Relaxed structures from a DFT study of Al(acac)(CH3)2 adsorbed on Ni(111)

They can include metastable forms and reference structures, such as a clean host or a free molecule. Learned potentials proposed many of the starting structures, and made any amorphous part.

A slab (AlC7H13Ni100O2, net moment 63.1 μB), relaxed in rev-vdW-DF2 with the first 50 atoms held:
123
Lattice="12.3637 0 0 -6.1818 10.7072 0 0 0 25" pbc="T T F"
Ni 0 0 6
Ni 2.473 0 6
Ni 4.946 0 6
Ni 7.418 0 6
Ni 9.891 0 6
Ni -1.236 2.141 6
Ni 1.236 2.141 6
Ni 3.709 2.141 6
Ni 6.182 2.141 6
Ni 8.655 2.141 6
Ni -2.473 4.283 6
Ni 0 4.283 6
Ni 2.473 4.283 6
Ni 4.946 4.283 6
Ni 7.418 4.283 6
Ni -3.709 6.424 6
Ni -1.236 6.424 6
Ni 1.236 6.424 6
Ni 3.709 6.424 6
Ni 6.182 6.424 6
Ni -4.946 8.566 6
Ni -2.473 8.566 6
Ni 0 8.566 6
Ni 2.473 8.566 6
Ni 4.946 8.566 6
Ni 0 1.428 8.019
Ni 2.473 1.428 8.019
Ni 4.946 1.428 8.019
Ni 7.418 1.428 8.019
Ni 9.891 1.428 8.019
Ni -1.236 3.569 8.019
Ni 1.236 3.569 8.019
Ni 3.709 3.569 8.019
Ni 6.182 3.569 8.019
Ni 8.655 3.569 8.019
Ni -2.473 5.71 8.019
Ni 0 5.71 8.019
Ni 2.473 5.71 8.019
Ni 4.946 5.71 8.019
Ni 7.418 5.71 8.019
Ni -3.709 7.852 8.019
Ni -1.236 7.852 8.019
Ni 1.236 7.852 8.019
Ni 3.709 7.852 8.019
Ni 6.182 7.852 8.019
Ni -4.946 9.993 8.019
Ni -2.473 9.993 8.019
Ni 0 9.993 8.019
Ni 2.473 9.993 8.019
Ni 4.946 9.993 8.019
Ni 1.242 0.716 10.028
Ni 3.718 0.717 10.027
Ni 6.191 0.732 10.044
Ni 8.654 0.724 10.034
Ni 11.127 0.713 10.015
Ni 0 2.857 10.026
Ni 2.481 2.859 10.028
Ni 1.227 4.997 10.028
Ni 3.707 4.996 10.025
Ni 6.185 4.996 10.022
Ni -2.476 7.134 10.035
Ni -0.007 7.135 10.029
Ni 2.463 7.137 10.025
Ni 4.938 7.138 10.018
Ni 7.425 7.135 10.03
Ni -3.705 9.281 10.026
Ni -1.229 9.284 10.026
Ni 1.236 9.286 10.031
Ni 3.704 9.274 10.017
Ni 6.181 9.277 10.023
Ni 4.971 2.85 10.051
Ni 7.432 2.856 10.067
Ni 9.877 2.853 10.065
Ni -1.267 4.979 10.073
Ni 8.649 4.987 10.092
Ni 2.48 0.011 12.027
Ni 4.947 0.01 12.021
Ni -1.186 2.121 11.996
Ni 1.254 2.143 12.025
Ni 3.709 2.143 12.019
Ni 0.014 4.286 12.027
Ni 2.458 4.289 12.028
Ni 4.889 4.311 12.006
Ni -1.228 6.437 12.024
Ni 1.23 6.428 12.029
Ni 3.688 6.439 12.023
Ni 6.146 6.476 11.993
Ni -4.949 8.594 12.014
Ni -2.462 8.594 12.018
Ni -0.003 8.565 12.031
Ni 2.468 8.557 12.027
Ni 4.94 8.57 12.024
Ni -6.165 10.702 12.014
Ni 1.233 10.674 12.017
Ni 3.73 10.662 11.987
Ni 7.336 4.359 12.068
Ni -3.708 6.471 12.062
Ni 8.708 2.07 12.155
Ni 6.204 2.167 12.173
Ni -2.469 4.281 12.174
C 6.642 2.748 14.045
O 6.838 4.132 14.014
H -3.483 7.208 13.972
C 7.868 1.951 14.05
C 9.229 2.453 14.07
O 9.499 3.814 14.11
H 7.753 0.921 14.409
H -1.067 1.897 14.414
H 10.127 0.56 14.657
H 4.587 2.87 14.695
C 10.285 1.642 14.777
H 5.315 1.249 14.883
C 8.456 6.754 14.902
C 5.508 2.328 14.953
Al 8.233 4.808 15.044
H 7.5 7.276 15.079
H -3.203 7.074 15.691
H 10.25 1.896 15.853
H 5.777 2.578 15.996
H 8.043 2.96 16.904
C 8.117 4.059 16.861
H 9.007 4.34 17.448
H 7.245 4.459 17.405

A slab (AlC7H13Ni100O2, net moment 63.2 μB), relaxed in rev-vdW-DF2 with the first 50 atoms held:
123
Lattice="12.3637 0 0 -6.1818 10.7072 0 0 0 25" pbc="T T F"
Ni 0 0 6
Ni 2.473 0 6
Ni 4.946 0 6
Ni 7.418 0 6
Ni 9.891 0 6
Ni -1.236 2.141 6
Ni 1.236 2.141 6
Ni 3.709 2.141 6
Ni 6.182 2.141 6
Ni 8.655 2.141 6
Ni -2.473 4.283 6
Ni 0 4.283 6
Ni 2.473 4.283 6
Ni 4.946 4.283 6
Ni 7.418 4.283 6
Ni -3.709 6.424 6
Ni -1.236 6.424 6
Ni 1.236 6.424 6
Ni 3.709 6.424 6
Ni 6.182 6.424 6
Ni -4.946 8.566 6
Ni -2.473 8.566 6
Ni 0 8.566 6
Ni 2.473 8.566 6
Ni 4.946 8.566 6
Ni 0 1.428 8.019
Ni 2.473 1.428 8.019
Ni 4.946 1.428 8.019
Ni 7.418 1.428 8.019
Ni 9.891 1.428 8.019
Ni -1.236 3.569 8.019
Ni 1.236 3.569 8.019
Ni 3.709 3.569 8.019
Ni 6.182 3.569 8.019
Ni 8.655 3.569 8.019
Ni -2.473 5.71 8.019
Ni 0 5.71 8.019
Ni 2.473 5.71 8.019
Ni 4.946 5.71 8.019
Ni 7.418 5.71 8.019
Ni -3.709 7.852 8.019
Ni -1.236 7.852 8.019
Ni 1.236 7.852 8.019
Ni 3.709 7.852 8.019
Ni 6.182 7.852 8.019
Ni -4.946 9.993 8.019
Ni -2.473 9.993 8.019
Ni 0 9.993 8.019
Ni 2.473 9.993 8.019
Ni 4.946 9.993 8.019
Ni 1.24 0.721 10.025
Ni 3.708 0.724 10.026
Ni 6.187 0.709 10.027
Ni 8.656 0.708 10.028
Ni 11.126 0.706 10.027
Ni 0 2.852 10.023
Ni 4.944 2.859 10.029
Ni 7.419 2.853 10.031
Ni 9.891 2.852 10.031
Ni -1.237 4.996 10.019
Ni 1.242 4.995 10.037
Ni 6.181 4.996 10.021
Ni 8.654 4.998 10.028
Ni -2.474 7.145 10.017
Ni 0.007 7.139 10.049
Ni 4.932 7.131 10.039
Ni 7.419 7.144 10.016
Ni -3.706 9.292 10.019
Ni -1.227 9.28 10.031
Ni 6.18 9.281 10.019
Ni 2.474 2.883 10.055
Ni 3.703 5.007 10.054
Ni 2.47 7.122 10.1
Ni 1.252 9.26 10.079
Ni 3.692 9.264 10.055
Ni 0.009 0.016 12.023
Ni 2.47 0.015 12.025
Ni 4.932 0.026 12.015
Ni 7.418 0.018 12.023
Ni 9.893 0.013 12.023
Ni 1.236 2.148 12.017
Ni 6.185 2.14 12.03
Ni 8.651 2.14 12.032
Ni 11.116 2.13 12.028
Ni 3.706 2.151 12.025
Ni -0.046 4.243 11.998
Ni 4.977 4.261 12.014
Ni 7.426 4.276 12.028
Ni 9.872 4.274 12.026
Ni -1.301 6.422 11.997
Ni 6.241 6.423 11.992
Ni 8.651 6.427 12.024
Ni -4.929 8.581 12.012
Ni -2.497 8.576 12.009
Ni 4.994 8.592 11.998
Ni 1.125 6.39 12.071
Ni -0.034 8.586 12.065
Ni 2.469 4.326 12.171
Ni 3.816 6.429 12.163
Ni 2.479 8.56 12.171
H -0.609 9.133 13.946
C 2.191 5.007 14.049
O 1.092 5.869 14.018
C 3.494 5.667 14.065
C 3.744 7.094 14.074
O 2.704 8.013 14.112
H 4.326 5.049 14.422
H 5.266 8.602 14.411
H 1.05 3.286 14.683
H 5.83 6.921 14.671
C 4.975 7.604 14.782
H 2.817 3.101 14.88
C 1.979 3.809 14.949
C -0.362 8.597 14.896
Al 1.205 7.421 15.037
H -1.28 8.048 15.167
H -0.233 9.416 15.628
H 4.732 7.711 15.856
H 1.892 4.162 15.993
H 2.694 6.335 16.911
C 1.78 6.948 16.861
H 0.993 6.393 17.398
H 1.975 7.859 17.45

A slab (AlC7H13Ni100O2, net moment 63.2 μB), relaxed in rev-vdW-DF2 with the first 50 atoms held:
123
Lattice="12.3637 0 0 -6.1818 10.7072 0 0 0 25" pbc="T T F"
Ni 0 0 6
Ni 2.473 0 6
Ni 4.946 0 6
Ni 7.418 0 6
Ni 9.891 0 6
Ni -1.236 2.141 6
Ni 1.236 2.141 6
Ni 3.709 2.141 6
Ni 6.182 2.141 6
Ni 8.655 2.141 6
Ni -2.473 4.283 6
Ni 0 4.283 6
Ni 2.473 4.283 6
Ni 4.946 4.283 6
Ni 7.418 4.283 6
Ni -3.709 6.424 6
Ni -1.236 6.424 6
Ni 1.236 6.424 6
Ni 3.709 6.424 6
Ni 6.182 6.424 6
Ni -4.946 8.566 6
Ni -2.473 8.566 6
Ni 0 8.566 6
Ni 2.473 8.566 6
Ni 4.946 8.566 6
Ni 0 1.428 8.019
Ni 2.473 1.428 8.019
Ni 4.946 1.428 8.019
Ni 7.418 1.428 8.019
Ni 9.891 1.428 8.019
Ni -1.236 3.569 8.019
Ni 1.236 3.569 8.019
Ni 3.709 3.569 8.019
Ni 6.182 3.569 8.019
Ni 8.655 3.569 8.019
Ni -2.473 5.71 8.019
Ni 0 5.71 8.019
Ni 2.473 5.71 8.019
Ni 4.946 5.71 8.019
Ni 7.418 5.71 8.019
Ni -3.709 7.852 8.019
Ni -1.236 7.852 8.019
Ni 1.236 7.852 8.019
Ni 3.709 7.852 8.019
Ni 6.182 7.852 8.019
Ni -4.946 9.993 8.019
Ni -2.473 9.993 8.019
Ni 0 9.993 8.019
Ni 2.473 9.993 8.019
Ni 4.946 9.993 8.019
Ni 6.178 0.713 10.029
Ni 8.661 0.712 10.027
Ni 0.002 2.849 10.049
Ni 9.896 2.847 10.031
Ni 2.477 2.851 10.037
Ni 7.409 2.851 10.025
Ni -1.243 4.995 10.017
Ni 1.236 4.998 10.019
Ni 3.712 4.998 10.023
Ni 6.177 4.99 10.024
Ni 8.646 4.988 10.019
Ni -2.478 7.134 10.016
Ni -0.001 7.138 10.028
Ni 2.476 7.14 10.031
Ni 4.952 7.143 10.027
Ni 7.416 7.139 10.019
Ni -3.71 9.295 10.039
Ni -1.236 9.281 10.021
Ni 1.239 9.28 10.031
Ni 3.714 9.282 10.028
Ni 1.248 0.724 10.1
Ni 3.697 0.714 10.054
Ni 11.152 0.711 10.079
Ni 4.922 2.84 10.055
Ni 6.187 9.302 10.055
Ni 6.172 2.139 12.025
Ni 8.625 2.139 12.014
Ni -0.03 4.34 11.997
Ni 2.485 4.343 11.998
Ni 4.939 4.28 12.017
Ni 7.404 4.277 12.025
Ni 9.87 4.299 12.009
Ni -1.24 6.426 12.024
Ni 1.235 6.445 12.026
Ni 3.714 6.439 12.028
Ni 6.172 6.409 12.023
Ni 8.649 6.402 12.012
Ni -2.442 8.514 11.992
Ni 7.419 8.51 11.998
Ni 0.009 8.562 12.028
Ni 2.472 8.569 12.032
Ni 4.935 8.557 12.023
Ni -1.202 10.691 12.014
Ni 1.239 10.705 12.03
Ni 3.693 10.698 12.023
Ni 11.093 2.161 12.068
Ni 1.21 2.255 12.071
Ni 3.669 2.123 12.172
Ni -3.66 10.611 12.163
Ni -6.173 10.704 12.171
H 10.33 2.411 13.935
C 2.94 2.021 14.048
O 1.642 2.541 14.018
O 0.593 0.073 14.111
C 3.02 0.563 14.063
C -4.273 10.339 14.073
H 3.97 0.152 14.424
H 7.544 8.268 14.418
H 3.857 3.87 14.688
H -3.081 8.619 14.674
C -4.099 9.02 14.785
H 4.901 2.432 14.884
C 10.913 2.432 14.89
Al 0.353 1.667 15.034
C 3.869 2.803 14.952
H -1.435 3.493 15.194
H 10.265 1.888 15.602
H -4.312 9.181 15.858
H 3.517 2.699 15.995
H 2.032 0.932 16.917
C 1.04 1.407 16.862
H 0.35 0.77 17.441
H 1.111 2.364 17.405

A slab (AlC7H13Ni100O2, net moment 62.4 μB), relaxed in rev-vdW-DF2 with the first 50 atoms held:
123
Lattice="12.3637 0 0 -6.1818 10.7072 0 0 0 25" pbc="T T F"
Ni 0 0 6
Ni 2.473 0 6
Ni 4.946 0 6
Ni 7.418 0 6
Ni 9.891 0 6
Ni -1.236 2.141 6
Ni 1.236 2.141 6
Ni 3.709 2.141 6
Ni 6.182 2.141 6
Ni 8.655 2.141 6
Ni -2.473 4.283 6
Ni 0 4.283 6
Ni 2.473 4.283 6
Ni 4.946 4.283 6
Ni 7.418 4.283 6
Ni -3.709 6.424 6
Ni -1.236 6.424 6
Ni 1.236 6.424 6
Ni 3.709 6.424 6
Ni 6.182 6.424 6
Ni -4.946 8.566 6
Ni -2.473 8.566 6
Ni 0 8.566 6
Ni 2.473 8.566 6
Ni 4.946 8.566 6
Ni 0 1.428 8.019
Ni 2.473 1.428 8.019
Ni 4.946 1.428 8.019
Ni 7.418 1.428 8.019
Ni 9.891 1.428 8.019
Ni -1.236 3.569 8.019
Ni 1.236 3.569 8.019
Ni 3.709 3.569 8.019
Ni 6.182 3.569 8.019
Ni 8.655 3.569 8.019
Ni -2.473 5.71 8.019
Ni 0 5.71 8.019
Ni 2.473 5.71 8.019
Ni 4.946 5.71 8.019
Ni 7.418 5.71 8.019
Ni -3.709 7.852 8.019
Ni -1.236 7.852 8.019
Ni 1.236 7.852 8.019
Ni 3.709 7.852 8.019
Ni 6.182 7.852 8.019
Ni -4.946 9.993 8.019
Ni -2.473 9.993 8.019
Ni 0 9.993 8.019
Ni 2.473 9.993 8.019
Ni 4.946 9.993 8.019
Ni 1.243 0.708 10.032
Ni 3.703 0.708 10.04
Ni 6.184 0.712 10.027
Ni 8.658 0.716 10.029
Ni 11.126 0.723 10.032
Ni -0.001 2.862 10.039
Ni 2.475 2.856 10.019
Ni 4.95 2.856 10.028
Ni 7.423 2.856 10.023
Ni 9.895 2.872 10.043
Ni 3.707 4.999 10.027
Ni 6.188 4.999 10.027
Ni 8.676 4.989 10.043
Ni -2.473 7.144 10.027
Ni -0.013 7.129 10.045
Ni 2.471 7.138 10.021
Ni 4.941 7.14 10.027
Ni 7.412 7.145 10.031
Ni -3.713 9.278 10.033
Ni -1.236 9.27 10.042
Ni 1.236 9.278 10.029
Ni 3.707 9.281 10.034
Ni 6.183 9.273 10.037
Ni -1.227 4.99 10.062
Ni 1.214 4.982 10.064
Ni 4.98 0.022 12.013
Ni 7.423 0.004 12.03
Ni 9.879 0 12.033
Ni 12.329 0.011 12.007
Ni 1.261 2.119 11.992
Ni 3.723 2.145 12.017
Ni 6.186 2.148 12.029
Ni 8.645 2.144 12.017
Ni 11.117 2.124 12.024
Ni 2.502 4.284 12.011
Ni 4.95 4.285 12.029
Ni 7.407 4.276 12.016
Ni 1.247 6.44 12.02
Ni 3.701 6.427 12.028
Ni 6.157 6.425 12.02
Ni 8.604 6.414 11.98
Ni -1.274 6.465 12.049
Ni 2.472 8.567 12.038
Ni 4.931 8.564 12.026
Ni 2.473 0 12.094
Ni -2.49 8.607 12.064
Ni 0.017 8.572 12.051
Ni 7.405 8.575 12.091
Ni 0.049 4.225 12.209
Ni -2.468 4.322 12.174
C -3.725 9.271 13.65
C -0.969 3.921 14.025
C -2.062 4.897 14.068
O -1.698 6.23 14.065
H -2.851 8.734 14.087
H -4.634 8.762 14.063
H -3.719 10.296 14.095
H -1.269 2.885 14.245
Al 0.016 6.959 14.174
C 0.392 4.221 14.423
H 0.97 2.129 14.55
H 2.314 3.305 14.746
H 8.284 5.297 14.729
O 0.792 5.426 14.772
H 8.776 3.586 14.88
C 1.254 3.11 14.96
C 9.12 4.625 14.97
H -0.396 9.31 15.182
C 0.158 8.409 15.485
H 1.212 8.7 15.611
H 9.427 4.811 16.017
H 1.131 3.088 16.058
H -0.228 8.07 16.46

A slab (Ni100, net moment 64.6 μB), relaxed in rev-vdW-DF2 with the first 50 atoms held:
100
Lattice="12.3637 0 0 -6.1818 10.7072 0 0 0 20" pbc="T T F"
Ni 0 0 6
Ni 2.473 0 6
Ni 4.946 0 6
Ni 7.418 0 6
Ni 9.891 0 6
Ni -1.236 2.141 6
Ni 1.236 2.141 6
Ni 3.709 2.141 6
Ni 6.182 2.141 6
Ni 8.655 2.141 6
Ni -2.473 4.283 6
Ni 0 4.283 6
Ni 2.473 4.283 6
Ni 4.946 4.283 6
Ni 7.418 4.283 6
Ni -3.709 6.424 6
Ni -1.236 6.424 6
Ni 1.236 6.424 6
Ni 3.709 6.424 6
Ni 6.182 6.424 6
Ni -4.946 8.566 6
Ni -2.473 8.566 6
Ni 0 8.566 6
Ni 2.473 8.566 6
Ni 4.946 8.566 6
Ni 0 1.428 8.019
Ni 2.473 1.428 8.019
Ni 4.946 1.428 8.019
Ni 7.418 1.428 8.019
Ni 9.891 1.428 8.019
Ni -1.236 3.569 8.019
Ni 1.236 3.569 8.019
Ni 3.709 3.569 8.019
Ni 6.182 3.569 8.019
Ni 8.655 3.569 8.019
Ni -2.473 5.71 8.019
Ni 0 5.71 8.019
Ni 2.473 5.71 8.019
Ni 4.946 5.71 8.019
Ni 7.418 5.71 8.019
Ni -3.709 7.852 8.019
Ni -1.236 7.852 8.019
Ni 1.236 7.852 8.019
Ni 3.709 7.852 8.019
Ni 6.182 7.852 8.019
Ni -4.946 9.993 8.019
Ni -2.473 9.993 8.019
Ni 0 9.993 8.019
Ni 2.473 9.993 8.019
Ni 4.946 9.993 8.019
Ni 1.238 0.713 10.034
Ni 3.711 0.713 10.034
Ni 6.183 0.713 10.035
Ni 8.656 0.713 10.034
Ni 11.129 0.713 10.034
Ni 0.001 2.854 10.035
Ni 2.474 2.854 10.035
Ni 4.947 2.854 10.035
Ni 7.42 2.854 10.035
Ni 9.892 2.854 10.035
Ni -1.235 4.996 10.035
Ni 1.238 4.996 10.035
Ni 3.71 4.996 10.035
Ni 6.183 4.996 10.035
Ni 8.656 4.996 10.035
Ni -2.471 7.137 10.035
Ni 0.001 7.137 10.035
Ni 2.474 7.137 10.035
Ni 4.947 7.137 10.035
Ni 7.42 7.137 10.035
Ni -3.708 9.279 10.035
Ni -1.235 9.279 10.035
Ni 1.238 9.279 10.035
Ni 3.711 9.279 10.035
Ni 6.183 9.279 10.035
Ni -0.002 0.001 12.033
Ni 2.471 0.001 12.033
Ni 4.944 0.001 12.034
Ni 7.417 0.002 12.033
Ni 9.889 0.001 12.033
Ni 1.234 2.143 12.034
Ni 3.707 2.143 12.034
Ni 6.179 2.142 12.034
Ni 8.652 2.143 12.034
Ni 11.125 2.142 12.033
Ni -0.002 4.285 12.034
Ni 2.47 4.284 12.034
Ni 4.943 4.284 12.034
Ni 7.416 4.284 12.035
Ni 9.889 4.284 12.035
Ni -1.239 6.426 12.035
Ni 1.234 6.426 12.034
Ni 3.707 6.426 12.034
Ni 6.179 6.426 12.035
Ni 8.652 6.425 12.034
Ni -2.474 8.567 12.034
Ni -0.002 8.567 12.034
Ni 2.471 8.567 12.033
Ni 4.943 8.567 12.034
Ni 7.416 8.566 12.034
